Relaxed surfaces of Al2MnMg (P4/nmm)

Miller indices refer to the conventional cell with roughly a = 2.9 Å, c = 15.0 Å. A slab's termination, or an adsorbate's site, needn't be the most stable one. Unless it was free, the lattice is the bulk crystal's, which may come from another functional.

A (001) slab with H added as an adsorbate (20 Al, 1 H, 10 Mg and 10 Mn atoms, net moment 30.9 μB), relaxed in r2SCAN with the first 20 atoms held:
41
Lattice="2.8607 5.7214 0 -5.7214 2.8607 0 0 0 27.549" pbc="T T F"
Mg -2.861 1.43 5.936
Mg 0 1.43 5.936
Mg -2.861 4.291 5.936
Mg 0 4.291 5.936
Mg -2.861 7.152 5.936
Al -4.291 2.861 8.148
Al -1.43 2.861 8.148
Al 1.43 2.861 8.148
Al -1.43 5.721 8.148
Al 1.43 5.721 8.148
Mn -2.861 1.43 9.851
Mn 0 1.43 9.851
Mn -2.861 4.291 9.851
Mn 0 4.291 9.851
Mn -2.861 7.152 9.851
Al -4.291 2.861 11.535
Al -1.43 2.861 11.535
Al 1.43 2.861 11.535
Al -1.43 5.721 11.535
Al 1.43 5.721 11.535
Al -2.857 1.431 13.528
Al -0.009 1.441 13.511
Al -2.851 4.281 13.511
Al -0.003 4.29 13.528
Al -2.86 7.152 13.513
Mn -4.295 2.869 15.163
Mn -1.429 2.86 15.24
Mn -4.285 5.713 15.162
Mn -1.443 5.717 15.201
Mn 1.445 5.727 15.2
Al 0.036 1.425 16.927
Al -2.896 4.297 16.926
Al 0.032 4.284 16.861
Al -2.861 7.151 16.883
Al -0.031 7.159 16.864
Mg -1.43 2.862 18.943
Mg -1.413 5.732 19.015
Mg 1.409 5.709 19.019
Mg -4.301 2.903 19.222
Mg -4.286 5.675 19.224
H -4.273 4.288 20.484

A (001) slab with N added as an adsorbate (20 Al, 10 Mg, 10 Mn and 1 N atoms, net moment 30.5 μB), relaxed in r2SCAN with the first 20 atoms held:
41
Lattice="2.8607 5.7214 0 -5.7214 2.8607 0 0 0 27.549" pbc="T T F"
Mg -2.861 1.43 5.936
Mg 0 1.43 5.936
Mg -2.861 4.291 5.936
Mg 0 4.291 5.936
Mg -2.861 7.152 5.936
Al -4.291 2.861 8.148
Al -1.43 2.861 8.148
Al 1.43 2.861 8.148
Al -1.43 5.721 8.148
Al 1.43 5.721 8.148
Mn -2.861 1.43 9.851
Mn 0 1.43 9.851
Mn -2.861 4.291 9.851
Mn 0 4.291 9.851
Mn -2.861 7.152 9.851
Al -4.291 2.861 11.535
Al -1.43 2.861 11.535
Al 1.43 2.861 11.535
Al -1.43 5.721 11.535
Al 1.43 5.721 11.535
Al 0.006 1.446 13.533
Al -2.861 4.291 13.51
Al -0.006 4.276 13.533
Al -2.845 7.146 13.533
Al -0.016 7.158 13.533
Mn 1.43 5.721 15.147
Mn -4.273 2.886 15.218
Mn -1.456 2.879 15.218
Mn -4.266 5.704 15.218
Mn -1.448 5.696 15.218
Al -0.052 1.441 16.851
Al 0.052 4.28 16.851
Al -0.011 7.099 16.851
Al -2.85 7.204 16.851
Al -2.861 4.291 16.965
N -2.861 4.291 18.909
Mg -1.426 2.849 19.071
Mg -4.303 2.857 19.071
Mg 1.426 2.873 19.071
Mg -1.419 5.725 19.071
Mg 1.43 5.721 19.102

A (001) slab (20 Al, 10 Mg and 10 Mn atoms, net moment 31.3 μB), relaxed in r2SCAN with the first 20 atoms held:
40
Lattice="2.8607 5.7214 0 -5.7214 2.8607 0 0 0 27.549" pbc="T T F"
Mg -2.861 1.43 5.936
Mg 0 1.43 5.936
Mg -2.861 4.291 5.936
Mg 0 4.291 5.936
Mg -2.861 7.152 5.936
Al -4.291 2.861 8.148
Al -1.43 2.861 8.148
Al 1.43 2.861 8.148
Al -1.43 5.721 8.148
Al 1.43 5.721 8.148
Mn -2.861 1.43 9.851
Mn 0 1.43 9.851
Mn -2.861 4.291 9.851
Mn 0 4.291 9.851
Mn -2.861 7.152 9.851
Al -4.291 2.861 11.535
Al -1.43 2.861 11.535
Al 1.43 2.861 11.535
Al -1.43 5.721 11.535
Al 1.43 5.721 11.535
Al -2.861 1.43 13.517
Al 0 1.431 13.517
Al -2.861 4.291 13.517
Al 0 4.291 13.517
Al -2.86 7.152 13.517
Mn -4.291 2.861 15.199
Mn -1.431 2.861 15.199
Mn 1.431 2.861 15.199
Mn -1.43 5.721 15.199
Mn 1.43 5.721 15.198
Al -2.861 1.431 16.899
Al 0 1.431 16.899
Al -2.861 4.291 16.901
Al -0.001 4.291 16.899
Al -2.86 7.151 16.899
Mg -4.292 2.861 19.103
Mg -1.431 2.86 19.103
Mg 1.431 2.862 19.103
Mg -1.429 5.721 19.103
Mg 1.43 5.721 19.098
